Relaxed structures: RaSnF6

In RaSnF6, every F atom was replaced by H or Cl. Each began in the structure of RaSnF6, and the atoms and the lattice relaxed within its symmetry.

RaSnF6 (R-3), relaxed in HSE06 (VASP):
{"group": "R-3", "cell": {"a": 7.651, "c": 7.609}, "sites": [["F", "18f", 0.0883, 0.233, 0.6596], ["Ra", "3a", 0, 0, 0], ["Sn", "3b", 0, 0, 0.5]]}

RaSnF6 (R-3), relaxed in PBEsol (VASP):
{"group": "R-3", "cell": {"a": 7.529, "c": 7.49}, "sites": [["F", "18f", 0.0703, 0.2337, 0.6641], ["Ra", "3a", 0, 0, 0], ["Sn", "3b", 0, 0, 0.5]]}

RaSnF6 (R-3), relaxed in revTPSS (VASP):
{"group": "R-3", "cell": {"a": 7.579, "c": 7.519}, "sites": [["F", "18f", 0.0687, 0.2324, 0.6638], ["Ra", "3a", 0, 0, 0], ["Sn", "3b", 0, 0, 0.5]]}

RaSnF6 (R-3), relaxed in r2SCANh (VASP):
{"group": "R-3", "cell": {"a": 7.515, "c": 7.521}, "sites": [["F", "18f", 0.0662, 0.2322, 0.6615], ["Ra", "3a", 0, 0, 0], ["Sn", "3b", 0, 0, 0.5]]}

RaSnH6 (R-3), relaxed in PBEsol (VASP):
{"group": "R-3", "cell": {"a": 7.1, "c": 7.037}, "sites": [["H", "18f", 0.0471, 0.2281, 0.6625], ["Ra", "3a", 0, 0, 0], ["Sn", "3b", 0, 0, 0.5]]}

RaSnH6 (R-3), relaxed in r2SCAN (VASP):
{"group": "R-3", "cell": {"a": 7.254, "c": 7.164}, "sites": [["H", "18f", 0.0573, 0.2259, 0.658], ["Ra", "3a", 0, 0, 0], ["Sn", "3b", 0, 0, 0.5]]}

RaSnCl6 (R-3), relaxed in PBEsol (VASP):
{"group": "R-3", "cell": {"a": 9.31, "c": 8.417}, "sites": [["Cl", "18f", 0.0603, 0.2325, 0.6765], ["Ra", "3a", 0, 0, 0], ["Sn", "3b", 0, 0, 0.5]]}

RaSnCl6 (R-3), relaxed in revTPSS (VASP):
{"group": "R-3", "cell": {"a": 9.501, "c": 8.492}, "sites": [["Cl", "18f", 0.0617, 0.2295, 0.675], ["Ra", "3a", 0, 0, 0], ["Sn", "3b", 0, 0, 0.5]]}

RaSnCl6 (R-3), relaxed in r2SCANh (VASP):
{"group": "R-3", "cell": {"a": 9.396, "c": 8.526}, "sites": [["Cl", "18f", 0.0598, 0.2306, 0.6725], ["Ra", "3a", 0, 0, 0], ["Sn", "3b", 0, 0, 0.5]]}
